Relaxed structures from a DFT study of W on S's site in free-standing monolayer WSSe (Janus 2H)

They can include metastable forms and reference structures, such as a clean host or a free molecule. Learned potentials proposed many of the starting structures, and made any amorphous part.

A slab (S35Se36W37, charge -2, net moment 2 μB), relaxed in r2SCAN+rVV10:
108
Lattice="19.4011 0 0 -9.7005 16.8018 0 0 0 19" pbc="T T F"
Se 1.626 4.849 7.753
Se 7.931 15.769 7.754
Se 4.879 4.663 7.93
Se -0.023 7.512 7.932
Se 3.249 7.538 7.889
Se 6.489 7.464 7.926
Se 8.097 10.25 7.926
Se 1.589 10.301 7.923
Se 4.836 10.276 7.905
Se 6.414 13.02 7.889
Se 9.719 13.045 7.931
Se 3.191 13.076 7.923
Se 4.8 15.865 7.933
Se 0.082 1.819 8.007
Se 3.27 1.843 7.951
Se 6.474 1.876 7.99
Se 9.716 1.868 7.994
Se 12.964 1.867 7.986
Se 16.235 1.861 7.989
Se -1.578 4.612 7.989
Se 14.598 4.64 8.01
Se 8.115 4.656 7.97
Se 11.356 4.653 7.994
Se -3.219 7.442 7.986
Se 9.734 7.448 7.964
Se 12.965 7.441 7.994
Se 11.343 10.246 7.97
Se -4.844 10.254 7.994
Se -1.639 10.284 7.968
Se -6.471 13.057 7.99
Se -3.256 13.078 7.999
Se -0.033 13.087 7.964
Se -8.045 15.848 7.951
Se -4.849 15.868 7.994
Se -1.636 15.883 7.999
Se 1.592 15.879 7.968
W 1.742 3.091 9.525
W 9.513 16.548 9.526
W 0.064 5.64 9.607
W 6.482 5.611 9.634
W 3.24 5.686 9.576
W 1.625 8.438 9.609
W 4.858 8.426 9.606
W 8.095 8.394 9.633
W 3.221 11.209 9.616
W 6.449 11.182 9.606
W 9.699 11.182 9.634
W 4.822 13.976 9.609
W 8.013 13.953 9.576
W 6.465 16.727 9.608
W 6.452 0.01 9.7
W 9.697 0 9.686
W -1.504 2.735 9.724
W 4.846 2.815 9.661
W 8.094 2.805 9.684
W 11.344 2.789 9.69
W 14.593 2.762 9.688
W -3.179 5.583 9.688
W 9.722 5.594 9.673
W 12.97 5.58 9.695
W -4.827 8.383 9.69
W -1.615 8.42 9.664
W 11.334 8.385 9.673
W -3.235 11.204 9.686
W -0.01 11.216 9.652
W 12.936 11.189 9.683
W -4.866 14.009 9.7
W -1.627 14.007 9.686
W 1.599 14.003 9.652
W 11.303 13.997 9.661
W -6.433 16.782 9.707
W 3.218 16.791 9.664
W 0.623 1.507 11.018
S 4.836 4.721 11.14
S 3.247 7.516 11.136
S 4.84 10.273 11.143
S 6.431 13.032 11.136
S 9.646 13.053 11.14
S 12.965 1.84 11.214
S 16.259 1.785 11.19
S 3.167 1.907 11.205
S 6.456 1.894 11.211
S 9.711 1.867 11.215
S -1.5 4.629 11.19
S 14.607 4.634 11.215
S 8.083 4.683 11.191
S 11.337 4.659 11.215
S 1.671 4.801 11.162
S -3.195 7.454 11.213
S 0.029 7.493 11.155
S 6.464 7.482 11.151
S 9.7 7.467 11.188
S 12.951 7.454 11.215
S -4.846 10.258 11.215
S -1.606 10.277 11.2
S 1.621 10.281 11.16
S 8.069 10.263 11.151
S 11.303 10.26 11.191
S -6.496 13.064 11.211
S -3.242 13.069 11.219
S -0.001 13.069 11.196
S 3.225 13.058 11.16
S 4.842 15.831 11.155
S 7.996 15.755 11.162
S -8.152 15.904 11.205
S -4.842 15.863 11.247
S -1.622 15.875 11.219
S 1.614 15.854 11.2

A slab (S35Se36W37, charge -2), relaxed in r2SCAN+rVV10:
108
Lattice="19.4011 0 0 -9.7005 16.8018 0 0 0 19" pbc="T T F"
Se 1.628 4.847 7.736
Se 7.933 15.769 7.735
Se 0.071 1.826 7.934
Se 3.269 1.839 7.939
Se 4.889 4.664 7.914
Se -0.023 7.51 7.923
Se 3.248 7.533 7.883
Se 6.492 7.466 7.914
Se 8.097 10.247 7.914
Se 1.585 10.303 7.917
Se 4.834 10.277 7.896
Se 6.418 13.022 7.882
Se 9.723 13.036 7.914
Se 3.187 13.077 7.917
Se -8.042 15.853 7.939
Se 4.801 15.867 7.923
Se 6.466 1.88 7.995
Se 9.714 1.868 7.989
Se 12.966 1.867 7.983
Se 16.238 1.863 7.976
Se -1.578 4.608 7.976
Se 14.6 4.639 8.004
Se 8.118 4.656 7.963
Se 11.359 4.653 7.987
Se -3.218 7.439 7.983
Se 9.739 7.445 7.953
Se 12.967 7.439 7.987
Se 11.344 10.243 7.963
Se -4.844 10.255 7.989
Se -1.644 10.288 7.968
Se -6.479 13.063 7.995
Se -3.265 13.087 8.001
Se -0.04 13.091 7.963
Se -4.873 15.881 8.018
Se -1.649 15.886 8.001
Se 1.586 15.881 7.967
W 1.731 3.067 9.503
W 9.525 16.569 9.503
W 0.063 5.634 9.594
W 6.485 5.616 9.625
W 3.259 5.674 9.566
W 1.622 8.436 9.602
W 4.86 8.426 9.597
W 8.099 8.392 9.623
W -0.012 11.218 9.649
W 3.22 11.209 9.609
W 6.45 11.18 9.597
W 9.697 11.178 9.625
W 8.033 13.943 9.565
W 1.595 14.003 9.649
W 4.822 13.979 9.601
W 6.469 16.73 9.594
W 3.216 0.011 9.733
W 6.443 0.02 9.707
W 9.69 0.004 9.686
W -1.481 2.722 9.712
W 4.831 2.833 9.654
W 8.097 2.809 9.68
W 11.343 2.789 9.686
W 14.599 2.764 9.684
W -3.178 5.577 9.684
W 9.725 5.595 9.666
W 12.971 5.579 9.691
W -4.828 8.384 9.686
W -1.612 8.418 9.659
W 11.334 8.383 9.666
W -3.242 11.208 9.686
W 12.933 11.185 9.68
W -4.88 14.012 9.707
W -1.634 14.011 9.689
W 11.279 14.003 9.654
W 3.221 16.789 9.659
W 0.676 1.475 10.96
S 4.845 4.728 11.141
S 1.677 4.788 11.136
S 0.031 7.486 11.147
S 3.248 7.509 11.123
S 6.466 7.485 11.143
S 4.841 10.273 11.134
S 8.068 10.26 11.143
S 6.438 13.034 11.123
S 9.645 13.042 11.141
S 4.85 15.832 11.147
S 8.008 15.755 11.136
S 12.968 1.84 11.208
S 16.27 1.785 11.179
S 6.447 1.911 11.208
S 9.71 1.87 11.214
S -1.495 4.619 11.179
S 14.608 4.634 11.211
S 8.086 4.688 11.185
S 11.339 4.659 11.211
S -3.193 7.451 11.209
S 9.702 7.467 11.184
S 12.951 7.453 11.211
S -4.848 10.258 11.214
S -1.608 10.277 11.196
S 1.622 10.279 11.154
S 11.3 10.256 11.185
S -6.516 13.063 11.208
S -3.25 13.073 11.222
S -0.003 13.07 11.197
S 3.226 13.058 11.154
S -4.861 15.875 11.244
S -1.629 15.88 11.222
S 1.612 15.856 11.196
S 3.179 1.906 11.265
S -8.145 15.897 11.264

A slab (S35Se36W37, charge -2, net moment 2 μB), relaxed in HSE06:
108
Lattice="19.3317 0 0 -9.6658 16.7417 0 0 0 19" pbc="T T F"
Se 3.251 1.848 7.732
Se 16.081 1.848 7.734
Se 0 1.859 7.73
Se -1.613 4.681 7.737
Se 1.616 4.68 7.732
Se -8.029 15.793 7.737
Se 8.031 15.791 7.734
Se 6.453 1.859 7.792
Se 9.666 1.86 7.805
Se 12.88 1.858 7.793
Se 8.057 4.65 7.805
Se 4.836 4.652 7.79
Se 11.276 4.65 7.806
Se 14.496 4.652 7.786
Se -3.225 7.448 7.792
Se 3.226 7.448 7.793
Se 6.445 7.442 7.805
Se 9.666 7.44 7.81
Se 12.888 7.442 7.805
Se 0 7.459 7.78
Se -4.833 10.231 7.806
Se -1.611 10.236 7.8
Se 1.612 10.237 7.801
Se 4.833 10.23 7.805
Se 8.054 10.229 7.806
Se 11.278 10.23 7.806
Se -6.44 13.014 7.792
Se -3.217 13.018 7.8
Se 0 13.021 7.805
Se 3.218 13.017 7.8
Se 6.439 13.014 7.793
Se 9.666 13.017 7.787
Se -4.816 15.801 7.78
Se -1.605 15.809 7.801
Se 1.606 15.809 7.8
Se 4.818 15.802 7.78
W 3.229 0.001 9.445
W 1.621 2.795 9.407
W 17.712 2.793 9.407
W 0.005 5.585 9.446
W 6.443 16.74 9.446
W 9.664 16.732 9.407
W 6.445 -0.001 9.483
W 9.668 -0.001 9.494
W 4.827 2.781 9.466
W 8.053 2.788 9.493
W 11.279 2.787 9.494
W 14.504 2.786 9.465
W -3.217 5.579 9.467
W 3.212 5.579 9.466
W 6.444 5.58 9.491
W 9.666 5.579 9.497
W 12.893 5.578 9.489
W -4.829 8.369 9.493
W -1.612 8.371 9.482
W 1.61 8.371 9.484
W 4.831 8.369 9.493
W 8.053 8.371 9.497
W 11.278 8.371 9.499
W -6.444 11.165 9.493
W -3.219 11.162 9.495
W 0 11.16 9.493
W 3.223 11.162 9.494
W 6.442 11.163 9.495
W 9.666 11.166 9.49
W -4.832 13.949 9.482
W -8.053 13.957 9.467
W -1.612 13.951 9.493
W 1.612 13.951 9.495
W 4.83 13.951 9.482
W 8.053 13.958 9.465
W 3.221 16.739 9.482
S 3.172 1.853 10.971
S 6.429 1.86 11.006
S 9.665 1.859 11.016
S 12.905 1.858 11.005
S 16.161 1.853 10.969
S -1.577 4.609 10.968
S 1.58 4.609 10.971
S 4.817 4.64 10.993
S 8.051 4.647 11.017
S 11.283 4.649 11.016
S 14.514 4.64 10.996
S -3.213 7.428 11.006
S -0.001 7.427 10.993
S 3.214 7.427 11.006
S 6.44 7.438 11.017
S 9.665 7.44 11.02
S 12.894 7.436 11.016
S -4.833 10.231 11.016
S -1.609 10.225 11.015
S 1.611 10.228 11.014
S 4.831 10.23 11.017
S 8.057 10.236 11.016
S 11.276 10.238 11.016
S -6.45 13.035 11.006
S -3.225 13.025 11.015
S -0.001 13.02 11.016
S 3.226 13.023 11.015
S 6.45 13.036 11.005
S 9.665 13.039 10.996
S -4.844 15.817 10.993
S -1.613 15.812 11.014
S 1.616 15.813 11.014
S 4.844 15.818 10.993
S -8.073 15.861 10.968
S 8.075 15.858 10.97
W 0.004 1.861 11.27

A slab (S35Se36W37, charge +2), relaxed in HSE06:
108
Lattice="19.3317 0 0 -9.6658 16.7417 0 0 0 19" pbc="T T F"
Se 3.315 1.792 7.796
Se 16.017 1.792 7.795
Se 0 1.866 7.764
Se -1.618 4.721 7.844
Se 1.618 4.721 7.844
Se 6.473 1.853 7.911
Se 9.666 1.855 7.926
Se 12.86 1.853 7.911
Se 4.845 4.667 7.913
Se 8.062 4.662 7.935
Se 11.27 4.662 7.935
Se 14.487 4.667 7.913
Se 0 7.469 7.948
Se -4.81 15.773 7.92
Se -1.602 15.791 7.931
Se 1.602 15.791 7.931
Se 4.811 15.773 7.92
Se -3.237 7.445 7.963
Se 3.237 7.445 7.963
Se 6.45 7.458 7.96
Se 9.666 7.46 7.961
Se 12.882 7.458 7.96
Se -4.844 10.236 7.975
Se -1.617 10.225 7.968
Se 1.617 10.225 7.968
Se 4.845 10.236 7.975
Se 8.061 10.247 7.979
Se 11.271 10.247 7.979
Se -6.462 13.029 7.971
Se -3.223 13.002 7.958
Se 0 13.002 7.954
Se 3.223 13.002 7.958
Se 6.463 13.029 7.971
Se 9.666 13.036 7.981
Se -8.09 15.832 7.951
Se 8.091 15.832 7.951
W 1.678 2.79 9.416
W 17.655 2.79 9.416
W 3.23 -0.001 9.584
W 16.102 -0.001 9.584
W 0 0.161 9.643
W 4.832 2.79 9.578
W 8.059 2.791 9.621
W 11.274 2.791 9.621
W 14.5 2.79 9.578
W 3.222 5.545 9.618
W 16.11 5.545 9.618
W 0 5.565 9.599
W 6.445 5.579 9.634
W 9.666 5.586 9.64
W 12.887 5.579 9.634
W -4.832 13.948 9.648
W -1.61 13.943 9.644
W 1.611 13.943 9.644
W 4.833 13.948 9.648
W -3.217 16.737 9.613
W 0 16.738 9.625
W 3.217 16.737 9.613
W -1.612 8.353 9.657
W 1.613 8.353 9.657
W 4.839 8.368 9.665
W 8.057 8.377 9.665
W 11.275 8.377 9.665
W 14.494 8.368 9.665
W 0 11.148 9.66
W -6.451 11.173 9.673
W -3.225 11.153 9.665
W 3.226 11.153 9.665
W 6.451 11.173 9.673
W 9.666 11.178 9.679
W -8.067 13.987 9.666
W 8.067 13.987 9.666
S 3.178 1.857 11.064
S 6.429 1.863 11.128
S 9.666 1.859 11.149
S 12.903 1.863 11.128
S 16.155 1.857 11.064
S 4.834 4.621 11.139
S 14.498 4.621 11.139
S -4.835 15.828 11.139
S 4.836 15.828 11.139
W 0 2.554 11.236
S -1.54 4.553 11.165
S 1.541 4.553 11.165
S 8.055 4.643 11.158
S 11.278 4.643 11.158
S -3.221 7.398 11.17
S 0 7.405 11.165
S 3.222 7.398 11.17
S 6.447 7.427 11.183
S 9.666 7.435 11.186
S 12.885 7.427 11.183
S -4.837 10.229 11.195
S -1.611 10.214 11.187
S 1.612 10.214 11.187
S 4.838 10.229 11.195
S 8.056 10.236 11.201
S 11.276 10.236 11.201
S -6.449 13.05 11.189
S -3.22 13.024 11.179
S 0 13.019 11.176
S 3.221 13.024 11.179
S 6.45 13.05 11.189
S 9.666 13.054 11.202
S -1.612 15.817 11.155
S 1.613 15.817 11.155
S -8.061 15.913 11.152
S 8.061 15.913 11.152

A slab (S35Se36W37, charge +1, net moment 1 μB), relaxed in HSE06:
108
Lattice="19.3317 0 0 -9.6658 16.7417 0 0 0 19" pbc="T T F"
Se 0.003 1.863 7.711
Se 16.047 1.843 7.783
Se -1.595 4.746 7.771
Se -7.967 15.781 7.773
Se 8.009 15.771 7.785
Se 3.205 1.883 7.882
Se 6.437 1.875 7.919
Se 9.662 1.872 7.926
Se 12.88 1.878 7.908
Se 1.621 4.627 7.881
Se 4.834 4.652 7.924
Se 8.051 4.655 7.933
Se 11.27 4.654 7.92
Se 14.489 4.656 7.878
Se 3.23 7.43 7.92
Se 6.444 7.438 7.933
Se 9.661 7.44 7.926
Se 12.883 7.445 7.907
Se -3.224 7.464 7.882
Se 0.02 7.473 7.879
Se -4.828 10.235 7.9
Se -1.601 10.246 7.897
Se 1.625 10.239 7.912
Se 4.84 10.224 7.927
Se 8.053 10.226 7.921
Se 11.277 10.229 7.908
Se -6.427 13.011 7.883
Se -3.205 13.025 7.897
Se 0.011 13.029 7.909
Se 3.225 13.015 7.911
Se 6.454 13.01 7.909
Se 9.664 13.014 7.88
Se -4.796 15.815 7.88
Se -1.598 15.822 7.911
Se 1.606 15.819 7.911
Se 4.797 15.793 7.873
W 17.709 2.803 9.376
W -9.661 16.731 9.381
W 3.228 0.012 9.539
W 16.113 0.005 9.511
W -3.211 5.575 9.545
W 0.012 5.582 9.538
W -8.055 13.967 9.547
W 6.448 0.006 9.6
W 9.671 0.008 9.613
W 12.897 0.01 9.592
W 1.501 2.729 9.559
W 4.806 2.792 9.606
W 8.048 2.795 9.623
W 11.283 2.798 9.616
W 14.535 2.8 9.567
W 3.208 5.557 9.606
W 6.439 5.579 9.627
W 9.668 5.584 9.623
W 12.896 5.582 9.599
W -4.828 8.374 9.593
W -1.605 8.375 9.578
W 1.617 8.373 9.6
W 4.832 8.365 9.623
W 8.057 8.374 9.624
W 11.279 8.374 9.609
W -6.44 11.167 9.593
W -3.216 11.166 9.593
W 0.008 11.166 9.601
W 3.23 11.164 9.614
W 6.452 11.166 9.617
W 9.67 11.171 9.6
W -4.827 13.958 9.579
W -1.604 13.958 9.601
W 1.621 13.959 9.605
W 4.845 13.958 9.593
W 8.08 13.982 9.569
S -1.566 4.588 11.017
S -8.085 15.884 11.018
S 3.133 1.841 11.094
S 16.248 1.825 11.083
S 6.419 1.859 11.136
S 9.67 1.865 11.143
S 12.929 1.873 11.115
S 1.548 4.586 11.093
S 4.812 4.64 11.143
S 11.293 4.657 11.141
S 14.534 4.652 11.098
S -3.206 7.421 11.097
S -0.002 7.423 11.096
S 3.207 7.422 11.136
S 9.674 7.447 11.147
S 12.901 7.443 11.126
S -4.827 10.236 11.119
S -1.608 10.228 11.117
S 1.613 10.231 11.132
S 4.838 10.234 11.144
S 8.067 10.244 11.142
S 11.284 10.244 11.127
S -6.454 13.047 11.097
S -3.224 13.028 11.118
S 0.006 13.026 11.129
S 3.238 13.033 11.131
S 6.474 13.054 11.116
S 9.684 13.054 11.1
S -4.85 15.821 11.096
S -1.611 15.815 11.132
S 1.627 15.822 11.13
S 4.863 15.831 11.09
S 8.092 15.955 11.085
S 8.054 4.652 11.152
S 6.443 7.442 11.153
W -0.522 1.569 11.289

A slab (S35Se36W37, charge +1, net moment 1 μB), relaxed in HSE06:
108
Lattice="19.3317 0 0 -9.6658 16.7417 0 0 0 19" pbc="T T F"
Se 0 1.864 7.711
Se 3.295 1.806 7.77
Se 16.037 1.806 7.77
Se -1.625 4.719 7.782
Se 1.626 4.719 7.782
Se 6.463 1.857 7.88
Se 9.666 1.861 7.897
Se 12.869 1.857 7.88
Se 4.841 4.663 7.877
Se 8.059 4.659 7.905
Se 11.273 4.659 7.905
Se 14.491 4.663 7.877
Se -3.239 7.445 7.906
Se 3.239 7.445 7.906
Se 0 7.489 7.871
Se 6.449 7.452 7.918
Se 9.666 7.452 7.923
Se 12.883 7.452 7.918
Se -4.843 10.236 7.924
Se -1.619 10.238 7.909
Se 1.619 10.239 7.909
Se 4.844 10.236 7.924
Se 8.059 10.239 7.93
Se 11.273 10.239 7.93
Se -6.459 13.027 7.918
Se -3.224 13.012 7.909
Se 0 13.016 7.907
Se 3.224 13.012 7.909
Se 6.459 13.027 7.918
Se 9.666 13.026 7.922
Se -8.082 15.822 7.881
Se -4.817 15.785 7.878
Se -1.605 15.802 7.895
Se 1.605 15.803 7.895
Se 4.817 15.785 7.878
Se 8.082 15.822 7.881
W 1.626 2.8 9.377
W 17.706 2.8 9.377
W 4.821 2.79 9.544
W 14.511 2.789 9.544
W 0 5.582 9.509
W -6.45 16.738 9.537
W 6.451 16.738 9.537
W 6.443 -0.001 9.576
W 9.666 -0.001 9.591
W 12.889 -0.001 9.576
W 0 0.132 9.559
W 8.053 2.791 9.59
W 11.279 2.791 9.59
W 3.21 5.551 9.566
W 6.439 5.579 9.597
W 9.666 5.584 9.606
W 12.893 5.579 9.597
W 16.122 5.551 9.566
W -1.613 8.365 9.59
W 1.614 8.365 9.59
W 4.835 8.369 9.614
W 8.055 8.375 9.621
W 11.277 8.375 9.621
W 14.497 8.369 9.614
W -6.45 11.172 9.621
W -3.225 11.16 9.611
W 0 11.156 9.603
W 3.225 11.16 9.611
W 6.45 11.172 9.621
W 9.666 11.173 9.625
W -1.612 13.949 9.599
W 1.612 13.949 9.599
W -8.069 13.982 9.604
W -4.835 13.952 9.598
W 4.836 13.952 9.598
W 8.069 13.981 9.604
S 3.146 1.859 11.016
S 16.186 1.858 11.016
S 6.418 1.863 11.095
S 9.666 1.86 11.116
S 12.914 1.863 11.095
S -1.507 4.554 11.083
S 1.508 4.554 11.083
S 4.815 4.626 11.097
S 8.049 4.645 11.124
S 11.283 4.645 11.124
S 14.517 4.626 11.097
S -3.211 7.406 11.113
S 0 7.412 11.088
S 3.211 7.406 11.113
S 6.44 7.431 11.139
S 9.666 7.438 11.144
S 12.892 7.431 11.139
S -4.834 10.232 11.141
S -1.61 10.219 11.128
S 1.61 10.219 11.128
S 4.834 10.232 11.141
S -3.224 13.027 11.13
S 0 13.021 11.126
S 3.224 13.027 11.13
S -6.454 13.05 11.134
S 6.454 13.05 11.134
S 9.666 13.051 11.141
S -4.848 15.829 11.094
S -1.617 15.818 11.115
S 1.617 15.818 11.115
S 4.849 15.829 11.094
S -8.081 15.904 11.093
S 8.081 15.904 11.092
S 8.055 10.238 11.15
S 11.277 10.238 11.15
W 0.001 2.465 11.289

A slab (S35Se36W37, net moment 2 μB), relaxed in HSE06:
108
Lattice="19.3317 0 0 -9.6658 16.7417 0 0 0 19" pbc="T T F"
Se 3.276 1.823 7.744
Se -0.014 1.852 7.702
Se 1.605 4.71 7.746
Se 16.091 1.85 7.792
Se 6.454 1.862 7.842
Se 4.828 4.649 7.838
Se 14.486 4.649 7.835
Se -1.63 4.676 7.774
Se -3.235 7.449 7.829
Se 3.228 7.444 7.846
Se -0.005 7.477 7.811
Se -4.838 10.229 7.844
Se -1.612 10.242 7.837
Se 1.617 10.241 7.846
Se -6.444 13.007 7.83
Se -3.212 13.014 7.836
Se 0.007 13.024 7.848
Se 9.658 13.012 7.838
Se -8.042 15.784 7.777
Se -4.802 15.787 7.809
Se -1.597 15.81 7.843
Se 4.824 15.806 7.84
Se 8.038 15.801 7.796
Se 9.668 1.862 7.859
Se 12.886 1.861 7.852
Se 8.049 4.649 7.861
Se 11.268 4.648 7.859
Se 6.439 7.438 7.863
Se 9.657 7.437 7.864
Se 12.877 7.439 7.851
Se 4.835 10.23 7.863
Se 8.048 10.226 7.862
Se 11.269 10.225 7.853
Se 3.225 13.021 7.855
Se 6.445 13.019 7.855
Se 1.613 15.813 7.853
W 0.019 0.034 9.448
W -1.577 2.791 9.445
W 1.601 2.78 9.363
W 9.668 -0.001 9.548
W 12.893 0.002 9.543
W 16.119 0.007 9.505
W 4.811 2.777 9.512
W 14.516 2.791 9.525
W -3.223 5.579 9.509
W -0.019 5.591 9.469
W 3.197 5.563 9.515
W 6.43 5.572 9.55
W 12.886 5.578 9.543
W -1.617 8.376 9.52
W 1.606 8.372 9.528
W 14.496 8.369 9.537
W -3.223 11.16 9.534
W 0 11.162 9.538
W 3.222 11.162 9.55
W 9.663 11.162 9.546
W 12.885 11.16 9.538
W -4.83 13.943 9.52
W -1.61 13.95 9.537
W -8.056 13.953 9.512
W 1.614 13.952 9.547
W 4.837 13.955 9.545
W 8.065 13.968 9.529
W -6.439 16.72 9.469
W -3.221 16.736 9.525
W 8.049 2.786 9.55
W 11.28 2.789 9.553
W 9.659 5.577 9.557
W 4.826 8.366 9.554
W 8.048 8.367 9.558
W 11.272 8.369 9.551
W 6.444 11.165 9.556
S 3.125 1.821 10.987
S 16.187 1.862 11.023
S -1.581 4.618 11.006
S 1.522 4.576 10.992
S -3.216 7.43 11.049
S -0.011 7.427 11.031
S -4.846 15.809 11.03
S -8.064 15.857 11.007
S 8.094 15.883 11.027
S 6.415 1.852 11.054
S 9.664 1.857 11.076
S 12.911 1.863 11.066
S 4.798 4.628 11.051
S 8.041 4.644 11.079
S 11.28 4.649 11.077
S 14.515 4.647 11.053
S 3.199 7.416 11.057
S 6.432 7.431 11.08
S 9.663 7.439 11.082
S 12.891 7.439 11.07
S -4.833 10.231 11.063
S -1.614 10.227 11.058
S 1.605 10.224 11.065
S 4.829 10.23 11.079
S 8.055 10.234 11.08
S 11.277 10.235 11.071
S -6.449 13.032 11.05
S -3.226 13.021 11.058
S -0.002 13.02 11.067
S 3.225 13.025 11.074
S 6.458 13.041 11.069
S 9.672 13.038 11.056
S -1.618 15.81 11.063
S 1.616 15.813 11.073
S 4.853 15.824 11.056
W 0.186 1.97 11.298

A slab (S35Se36W37, net moment 2 μB), relaxed in HSE06:
108
Lattice="19.3317 0 0 -9.6658 16.7417 0 0 0 19" pbc="T T F"
Se 3.273 1.83 7.745
Se -0.015 1.857 7.702
Se 1.606 4.722 7.744
Se 6.451 1.87 7.847
Se 16.092 1.856 7.796
Se -1.629 4.683 7.777
Se 4.829 4.654 7.839
Se 14.487 4.655 7.84
Se -3.234 7.455 7.831
Se -0.005 7.487 7.81
Se 3.229 7.455 7.844
Se -4.837 10.235 7.845
Se 1.617 10.25 7.845
Se -1.612 10.25 7.838
Se -6.443 13.013 7.831
Se -3.213 13.021 7.838
Se 0.007 13.033 7.849
Se 9.659 13.017 7.837
Se -8.043 15.79 7.776
Se -4.803 15.795 7.812
Se -1.599 15.819 7.847
Se 4.824 15.813 7.843
Se 8.038 15.806 7.795
Se 9.668 1.869 7.865
Se 12.887 1.869 7.857
Se 8.05 4.655 7.865
Se 11.27 4.654 7.864
Se 6.44 7.443 7.863
Se 9.658 7.442 7.866
Se 12.879 7.444 7.854
Se 4.836 10.238 7.861
Se 8.049 10.231 7.862
Se 11.27 10.23 7.853
Se 3.224 13.029 7.856
Se 6.444 13.025 7.854
Se 1.613 15.821 7.857
W 0.018 0.037 9.448
W -1.573 2.797 9.448
W 1.598 2.791 9.36
W 6.442 0.001 9.529
W 12.893 0.008 9.547
W 16.121 0.011 9.507
W 4.806 2.784 9.515
W 14.518 2.797 9.53
W -3.221 5.586 9.512
W -0.017 5.601 9.469
W 3.199 5.574 9.513
W 12.888 5.585 9.548
W -4.834 8.376 9.539
W -1.616 8.384 9.521
W 1.606 8.38 9.526
W -6.446 11.167 9.538
W -3.223 11.167 9.536
W 0 11.17 9.538
W 3.222 11.17 9.55
W 9.664 11.167 9.545
W -8.057 13.958 9.511
W -4.831 13.951 9.522
W -1.61 13.957 9.539
W 1.614 13.96 9.549
W 4.837 13.961 9.545
W 8.065 13.971 9.527
W -6.443 16.726 9.47
W 9.667 0.006 9.552
W 8.048 2.793 9.555
W 11.281 2.796 9.558
W 6.43 5.579 9.551
W 9.66 5.584 9.56
W 4.827 8.374 9.552
W 8.049 8.374 9.559
W 11.273 8.375 9.552
W 6.445 11.171 9.555
S 3.113 1.827 10.991
S 16.193 1.865 11.028
S -1.576 4.626 11.008
S 1.527 4.588 10.988
S -0.009 7.436 11.03
S -4.85 15.816 11.032
S -8.068 15.861 11.008
S 8.096 15.883 11.026
S 6.411 1.859 11.058
S 9.663 1.864 11.081
S 12.913 1.869 11.071
S 4.796 4.637 11.052
S 8.041 4.652 11.082
S 11.281 4.656 11.082
S 14.517 4.654 11.057
S -3.214 7.438 11.051
S 3.2 7.425 11.056
S 6.432 7.439 11.081
S 9.663 7.446 11.084
S 12.892 7.446 11.073
S -4.833 10.238 11.064
S -1.613 10.234 11.059
S 1.606 10.232 11.065
S 4.83 10.237 11.078
S 8.056 10.241 11.08
S 11.278 10.242 11.072
S -6.45 13.039 11.051
S -3.227 13.028 11.06
S -0.002 13.027 11.069
S 3.226 13.031 11.075
S 6.459 13.046 11.069
S 9.672 13.043 11.055
S -1.62 15.816 11.067
S 1.616 15.819 11.076
S 4.855 15.829 11.058
W 0.188 1.987 11.298

A slab (S35Se36W37, charge -1, net moment 3 μB), relaxed in HSE06:
108
Lattice="19.3317 0 0 -9.6658 16.7417 0 0 0 19" pbc="T T F"
Se 3.25 1.849 7.729
Se 16.081 1.85 7.727
Se -0.001 1.86 7.722
Se -1.617 4.681 7.726
Se 1.614 4.681 7.727
Se -8.032 15.793 7.729
Se 8.03 15.793 7.728
Se 6.451 1.859 7.783
Se 9.663 1.86 7.794
Se 12.877 1.86 7.78
Se 4.836 4.653 7.778
Se 8.055 4.651 7.794
Se 11.272 4.651 7.792
Se 14.492 4.654 7.774
Se 3.224 7.45 7.782
Se 6.443 7.443 7.795
Se 9.664 7.442 7.799
Se 12.885 7.444 7.792
Se -3.227 7.45 7.779
Se -0.001 7.46 7.769
Se -4.834 10.234 7.794
Se -1.613 10.239 7.788
Se 1.61 10.238 7.789
Se 4.831 10.233 7.795
Se 8.052 10.231 7.795
Se 11.276 10.231 7.795
Se -6.44 13.016 7.784
Se -3.219 13.02 7.79
Se -0.002 13.023 7.793
Se 3.215 13.019 7.789
Se 6.437 13.015 7.783
Se 9.665 13.017 7.779
Se -4.818 15.803 7.772
Se -1.607 15.81 7.79
Se 1.604 15.809 7.789
Se 4.815 15.803 7.77
W 1.616 2.795 9.401
W 17.714 2.794 9.402
W -0.001 5.587 9.437
W -6.44 16.74 9.441
W 6.438 16.74 9.439
W 9.665 16.735 9.402
W 6.445 -0.001 9.476
W 9.664 -0.001 9.486
W 12.883 -0.001 9.474
W 4.829 2.787 9.46
W 8.052 2.789 9.486
W 11.276 2.789 9.484
W 14.499 2.788 9.456
W -3.22 5.581 9.456
W 3.216 5.581 9.459
W 6.441 5.58 9.482
W 9.664 5.58 9.489
W 12.888 5.581 9.479
W -4.832 8.372 9.483
W -1.612 8.375 9.472
W 1.609 8.375 9.473
W 4.828 8.372 9.485
W 8.052 8.372 9.49
W 11.276 8.372 9.489
W -6.444 11.164 9.486
W -3.222 11.163 9.486
W -0.002 11.163 9.485
W 3.218 11.163 9.486
W 6.441 11.164 9.486
W 9.664 11.164 9.483
W -8.054 13.956 9.461
W -4.831 13.951 9.477
W -1.612 13.952 9.486
W 1.609 13.952 9.485
W 4.828 13.951 9.475
W 8.051 13.956 9.46
S 3.171 1.855 10.965
S 6.429 1.859 11.002
S 9.665 1.859 11.011
S 12.9 1.86 10.998
S 16.156 1.856 10.963
S -1.584 4.614 10.962
S 1.579 4.612 10.963
S 4.817 4.644 10.991
S 8.049 4.649 11.012
S 11.281 4.649 11.009
S 14.511 4.644 10.988
S -3.215 7.43 10.997
S -0.002 7.43 10.986
S 3.211 7.43 11
S 6.437 7.439 11.012
S 9.665 7.441 11.015
S 12.891 7.438 11.009
S -4.832 10.232 11.011
S -1.611 10.228 11.008
S 1.608 10.228 11.009
S 4.829 10.233 11.012
S 8.053 10.237 11.012
S 11.275 10.237 11.012
S -6.451 13.035 11.002
S -3.225 13.024 11.011
S -0.001 13.022 11.012
S 3.222 13.025 11.01
S 6.447 13.036 11.001
S 9.664 13.038 10.993
S -4.844 15.818 10.991
S -1.615 15.813 11.011
S 1.613 15.813 11.01
S 4.841 15.819 10.988
S -8.076 15.858 10.966
S 8.072 15.859 10.965
W 0 1.861 11.279
